Relaxed structures from a DFT study of interstitial N in SiO2 (P3221)

They can include metastable forms and reference structures, such as a clean host or a free molecule. Learned potentials proposed many of the starting structures, and made any amorphous part.

A periodic cell (NO96Si48, charge -2, net moment 1 μB), relaxed in HSE06:
145
Lattice="-12.2981 4.2602 0 -2.4596 -12.7805 0 7.3788 4.2602 10.8321" pbc="T T T"
Si -8.446 -6.271 0.01
Si -3.589 -6.296 0.036
Si -6.056 -1.994 0.011
Si -10.953 -1.849 0.032
N -11.81 -5.969 0.381
O -4.56 -10.349 0.614
O -6.957 -6.074 0.608
O -2.115 -6.093 0.641
O -11.997 2.483 0.609
O -7.082 2.473 0.633
O -4.602 -1.74 0.656
O -9.502 -1.603 0.703
O -2.063 -11.019 1.139
O -2.15 -2.513 1.137
O -4.594 1.789 1.148
O -4.54 -6.79 1.24
O -9.386 -6.737 1.248
O -7.065 -2.455 1.18
O -11.929 -2.312 1.237
O -9.541 1.741 1.153
Si -10.911 -6.478 1.729
Si -3.523 -10.778 1.778
Si -6.018 -6.534 1.827
Si -1.108 -6.479 1.843
Si -8.516 -2.189 1.827
Si -3.589 -2.235 1.806
Si -10.997 2.012 1.785
Si -6.054 2.014 1.79
O -11.56 -7.824 2.361
O -9.047 -3.575 2.444
O -6.547 -7.898 2.494
O -1.537 -7.868 2.543
O -4.117 -3.597 2.48
O 0.771 -3.598 2.481
O -6.545 0.632 2.456
O -1.574 0.649 2.493
O -3.478 -9.601 2.88
O -10.896 -5.385 2.926
O -3.483 -1.093 2.937
O 1.38 -1.097 2.909
O -5.99 3.14 2.944
O -5.986 -5.379 2.956
O -1.154 -5.319 2.972
O -8.42 -1.108 3.022
Si -9.992 4.317 3.547
Si -7.517 -8.516 3.623
Si -2.558 -8.509 3.621
Si -9.987 -4.236 3.572
Si -5.065 -4.238 3.617
Si -0.179 -4.218 3.627
Si -7.475 0.037 3.633
Si -2.563 0.041 3.615
O -8.47 -7.378 4.244
O -3.505 -7.353 4.227
O -10.955 -3.124 4.224
O 1.342 1.14 4.246
O -3.52 1.181 4.225
O -6.024 -3.113 4.257
O -1.086 -3.073 4.296
O -8.393 1.194 4.268
O -9.055 -4.86 4.739
O -9.041 3.689 4.695
O -1.765 -9.196 4.845
O -4.14 -4.87 4.778
O 0.748 -4.886 4.767
O -6.544 -0.591 4.789
O -1.693 -0.591 4.813
O -4.151 3.638 4.802
Si -3.622 -6.26 5.406
Si 1.267 -6.276 5.389
Si -8.572 -6.25 5.391
Si -6.073 -1.995 5.422
Si -3.647 2.242 5.441
Si -8.54 2.331 5.402
Si -1.18 -1.966 5.47
Si 1.178 2.178 5.476
O -9.571 -1.785 6.023
O -7.128 -6.021 6.066
O -2.191 -6.006 6.099
O -4.615 -1.797 6.053
O 0.272 -1.709 6.11
O -7.132 2.626 6.123
O -2.242 2.449 6.174
O 2.618 2.432 6.157
O -4.659 -6.796 6.517
O 0.267 -6.792 6.545
O 2.723 -2.456 6.523
O -4.725 1.71 6.512
O -7.157 6.038 6.516
O -7.103 -2.472 6.57
O -2.174 -2.5 6.615
O 0.155 1.601 6.578
Si -6.1 -6.551 7.189
Si -1.17 -6.541 7.229
Si -8.571 -2.259 7.194
Si 1.295 -2.238 7.234
Si -6.121 2.023 7.232
Si 3.718 1.978 7.238
Si -3.636 -2.262 7.254
Si -1.28 1.827 7.339
O -4.15 -3.679 7.846
O -9.066 -3.647 7.844
O -6.699 0.645 7.826
O -4.158 4.846 7.827
O -1.703 -7.924 7.851
O 0.782 -3.634 7.853
O 3.292 0.587 7.928
O -1.86 0.508 7.996
O 3.741 -5.382 8.336
O -6 -5.458 8.363
O -1.038 -5.44 8.401
O -3.657 -1.175 8.41
O 1.417 -1.165 8.427
O -1.054 3.027 8.419
O -5.962 3.079 8.443
O 3.829 3.11 8.383
Si 2.309 -8.528 9.013
Si -5.082 -4.3 9.005
Si -0.112 -4.282 9.033
Si -7.598 -0.007 8.992
Si -0.154 4.203 9.016
Si -5.065 4.279 9.036
Si 2.342 -0.025 9.081
Si -2.85 -0.088 9.344
O -6.083 -3.205 9.629
O -3.417 1.451 9.603
O -6.038 5.436 9.604
O 1.368 -7.395 9.658
O -1.057 -3.192 9.731
O 3.789 -3.137 9.689
O 1.41 1.122 9.712
O -1.086 5.348 9.669
O -6.662 -0.674 10.107
O -1.511 -0.656 10.139
O -4.144 -4.928 10.161
O 0.874 -4.888 10.16
O 0.826 3.639 10.171
O 5.702 3.652 10.184
O 3.266 -0.643 10.253
O -4.142 3.81 10.269
Si -6.036 -2.016 10.734
Si 1.349 -6.276 10.819
O -3.926 -0.443 10.782
Si 6.221 2.258 10.801
Si -1.158 6.481 10.815

A periodic cell (NO96Si48, charge -2, net moment 1 μB), relaxed in HSE06:
145
Lattice="-12.2981 4.2602 0 -2.4596 -12.7805 0 7.3788 4.2602 10.8321" pbc="T T T"
Si -8.479 -6.212 0.05
Si -13.557 -6.322 0.063
Si -6.084 -1.967 0.094
O -12.063 -6.101 0.64
O -2.117 -6.11 0.621
O -9.512 -1.647 0.61
O -7.22 2.583 0.61
O -7.056 -5.955 0.748
O -2.545 -2.756 0.729
O -4.707 -10.504 0.825
O 0.054 -1.882 0.79
O -4.792 -1.552 0.905
O -4.785 1.668 0.893
O -4.594 -6.798 1.074
O -7.159 -2.585 1.131
O -9.687 1.729 1.083
O -9.555 -6.686 1.151
O -11.931 -2.38 1.162
O -2.218 -11.049 1.266
Si -6.15 1.995 1.666
Si -11.022 -6.53 1.787
Si -5.992 -6.543 1.813
Si -1.092 -6.466 1.807
Si -8.577 -2.245 1.785
Si -11.098 1.985 1.826
Si -3.627 -2.119 1.937
Si -3.641 -10.75 2.02
O -2.509 -0.919 2.19
O -6.765 0.653 2.286
O -11.461 -7.932 2.438
O -6.535 -7.945 2.384
O -4.03 -3.676 2.413
O -9.204 -3.605 2.372
O -1.449 -7.844 2.538
O 0.838 -3.643 2.585
O -3.53 -9.319 2.77
O -5.937 3.076 2.845
O -10.994 -5.411 2.948
O -1.098 -5.326 2.941
O 1.384 -1.122 2.939
O -5.815 -5.514 3.026
O -8.475 -1.169 2.976
O -1.549 0.995 3.138
Si -7.482 -8.571 3.525
Si -7.55 0.024 3.546
Si -2.522 -8.415 3.596
Si -10.037 -4.276 3.574
Si -4.95 -4.261 3.584
Si -2.764 -0.15 3.634
Si -9.956 4.244 3.59
Si -0.148 -4.268 3.688
N -4.254 -1.389 3.664
O -8.439 -7.426 4.138
O -5.993 -3.224 4.215
O -8.509 1.133 4.224
O -3.742 1.082 4.212
O 1.439 1.137 4.242
O -3.378 -7.241 4.274
O -10.957 -3.189 4.314
O -1.083 -3.163 4.369
O -9.02 -4.927 4.639
O -6.512 -0.48 4.636
O -9.017 3.626 4.749
O -4.123 3.617 4.717
O -1.713 -9.179 4.761
O 0.764 -4.954 4.823
O -4 -4.779 4.804
O -1.884 -0.733 4.913
Si -5.657 -1.826 5.021
Si -8.504 -6.302 5.293
Si -3.629 2.202 5.334
Si -8.533 2.234 5.397
Si 1.31 2.243 5.398
Si 1.349 -6.31 5.459
Si -3.511 -6.156 5.451
Si -1.216 -2.035 5.518
O -7.055 -6.077 5.947
O -9.47 -1.807 6.001
O -7.075 2.414 6.049
O -2.148 2.423 5.952
O 2.756 2.523 6.044
O 0.263 -1.725 6.105
O -2.084 -5.952 6.17
O -4.502 -1.67 6.166
O -6.878 -2.302 6.299
O -7.072 5.986 6.432
O -4.57 -6.685 6.549
O 2.741 -2.461 6.559
O 0.314 1.733 6.558
O -4.572 1.822 6.592
O 0.363 -6.78 6.65
O -2.106 -2.607 6.747
Si -8.271 -2.232 7.028
Si -6.057 -6.505 7.136
Si -1.164 1.996 7.147
Si 1.31 -2.18 7.239
Si -6.031 2.013 7.216
Si 3.828 2.059 7.157
Si -1.077 -6.495 7.305
Si -3.584 -2.258 7.309
O -8.773 -3.606 7.775
O -4.061 4.872 7.772
O -1.637 -7.864 7.936
O -4.191 -3.608 7.937
O 0.842 -3.552 7.937
O -1.664 0.648 7.871
O 3.321 0.719 7.886
O -6.439 0.653 7.957
O -8.327 -1.124 8.23
O 4.001 3.249 8.214
O -6.078 -5.376 8.287
O 1.42 -1.016 8.35
O -6.006 3.195 8.31
O -1.099 3.169 8.259
O -0.963 -5.385 8.468
O -3.469 -1.165 8.497
Si 2.518 -8.441 8.903
Si -5.034 4.314 8.936
Si -5.189 -4.251 9.012
Si -7.461 -0.027 8.998
Si 2.405 0.064 9.038
Si -0.183 4.257 9.013
Si -0.036 -4.23 9.101
Si -2.55 0.018 9.058
O 1.56 -7.289 9.516
O -5.915 5.495 9.527
O 3.868 -3.156 9.613
O -1.139 5.394 9.639
O -6.146 -3.164 9.713
O -3.489 1.15 9.709
O -0.982 -3.118 9.777
O 1.534 1.194 9.764
O 3.333 -0.673 10.114
O -4.116 3.669 10.098
O 5.762 3.652 10.122
O -4.287 -4.907 10.171
O 0.937 -4.863 10.22
O -6.652 -0.671 10.239
O -1.564 -0.575 10.191
O 0.674 3.597 10.196
Si 1.34 -6.328 10.791
Si 3.816 -2.044 10.778
Si 6.04 2.2 10.799
Si -3.578 2.332 10.799
Si -1.276 6.509 10.798

A periodic cell (NO96Si48, charge -3), relaxed in HSE06:
145
Lattice="-12.2981 4.2602 0 -2.4596 -12.7805 0 7.3788 4.2602 10.8321" pbc="T T T"
Si -3.619 -6.234 0.03
Si -6.067 -1.999 0.007
Si -6.039 -10.658 0.058
Si -13.548 -6.336 0.12
Si -8.403 -6.199 0.165
O -4.647 -1.568 0.53
O -2.116 -6.061 0.593
O -7.13 2.391 0.587
O -12.036 -6.115 0.652
O -9.478 -1.671 0.665
O -12.067 2.475 0.669
O -4.622 -10.487 0.755
O -2.25 -2.811 0.819
O -7.062 -5.831 0.939
O -11.933 -2.383 1.115
O -9.595 1.719 1.123
O -4.691 1.675 1.121
O -9.527 -6.713 1.207
O -4.62 -6.631 1.198
O -7.072 -2.453 1.197
O -2.191 -11.023 1.342
Si -3.549 -2.139 1.707
Si -10.998 -6.524 1.809
Si -1.098 -6.474 1.76
Si -8.506 -2.209 1.842
O -2.758 -0.602 1.816
Si -11.032 2.009 1.794
Si -6.103 2.013 1.773
O -4.343 -3.686 1.88
Si -3.663 -10.757 2.047
Si -5.935 -6.242 2.076
O -11.436 -7.912 2.496
O -1.481 -7.862 2.462
O -9.126 -3.563 2.46
O 0.803 -3.619 2.489
O -6.472 -7.695 2.631
O -6.641 0.723 2.56
O -5.982 3.288 2.742
O -3.586 -9.299 2.781
O -10.986 -5.356 2.921
O -1.06 -5.37 2.923
O 1.406 -1.117 2.93
O -8.452 -1.109 3.018
O -1.62 0.995 3.137
O -5.7 -5.211 3.231
N -3.725 -2.009 3.428
Si -4.641 -3.617 3.501
Si -2.797 -0.41 3.461
Si -7.435 -8.542 3.578
Si -2.577 -8.35 3.551
Si -10.011 -4.273 3.602
Si -0.121 -4.281 3.627
Si -9.98 4.272 3.609
Si -7.553 0.042 3.693
O -3.352 -7.099 4.182
O -3.853 0.694 4.2
O 1.408 1.19 4.198
O -5.995 -3.036 4.321
O -8.55 1.162 4.295
O -8.397 -7.543 4.404
O -10.932 -3.212 4.38
O -1.033 -3.238 4.381
O -4.127 3.322 4.585
O -1.779 -9.118 4.734
O -9.053 -4.995 4.661
O 0.854 -4.951 4.719
O -3.76 -4.487 4.653
O -1.745 -0.754 4.746
O -9.106 3.65 4.816
O -6.677 -0.536 4.905
Si -3.711 1.894 5.233
Si -3.52 -5.922 5.28
Si -8.566 -6.32 5.423
Si 1.242 2.295 5.351
Si 1.308 -6.285 5.467
Si -1.248 -2.065 5.452
Si -6.067 -1.937 5.459
Si -8.602 2.265 5.466
O -2.269 2.174 5.926
O 2.679 2.578 6.026
O -2.136 -5.854 6.14
O -9.538 -1.74 6.089
O -7.151 2.472 6.121
O -7.199 -5.961 6.161
O 0.202 -1.799 6.15
O -4.64 -6.441 6.343
O -4.698 -1.629 6.256
O -4.706 1.595 6.488
O 0.261 1.743 6.499
O -7.196 6 6.517
O 0.284 -6.687 6.644
O -7.086 -2.48 6.615
O 2.688 -2.484 6.617
O -2.222 -2.558 6.652
Si -6.026 -6.438 7.138
Si -1.218 1.933 7.103
Si -8.535 -2.26 7.242
Si -6.077 1.957 7.214
Si 3.666 2.019 7.174
Si -1.178 -6.428 7.284
Si 1.233 -2.272 7.276
Si -3.648 -2.222 7.302
O -3.916 4.868 7.713
O 3.195 -7.908 7.816
O 3.096 0.649 7.79
O -1.722 -7.83 7.863
O 0.806 -3.674 7.941
O -1.575 0.599 7.931
O -4.215 -3.571 7.974
O -6.632 0.662 7.996
O -1.187 3.189 8.132
O -5.838 3.143 8.276
O 3.787 3.117 8.336
O -5.983 -5.427 8.394
O 3.817 -5.419 8.421
O 1.314 -1.158 8.434
O -1.072 -5.37 8.507
O -3.458 -1.147 8.495
Si -0.243 4.232 8.926
Si -4.882 4.287 8.878
Si 2.308 -8.569 8.998
Si 2.287 -0.014 9.025
Si -5.129 -4.265 9.093
Si -7.566 -0.029 9.116
Si -2.5 -0.013 9.094
Si -0.06 -4.287 9.157
O -5.779 5.454 9.479
O -1.184 5.362 9.605
O 1.388 -7.441 9.666
O -3.43 1.144 9.714
O 1.357 1.068 9.741
O -6.125 -3.223 9.808
O 3.776 -3.201 9.793
O -0.869 -3.103 9.884
O 3.355 -0.671 10.017
O 5.773 3.563 10.047
O 0.614 3.519 10.071
O -3.978 3.669 10.066
O 0.895 -4.979 10.242
O -4.157 -4.908 10.21
O -6.634 -0.703 10.246
O -1.565 -0.61 10.257
Si 6.202 2.173 10.744
Si -3.52 2.322 10.804
Si -1.211 6.455 10.792
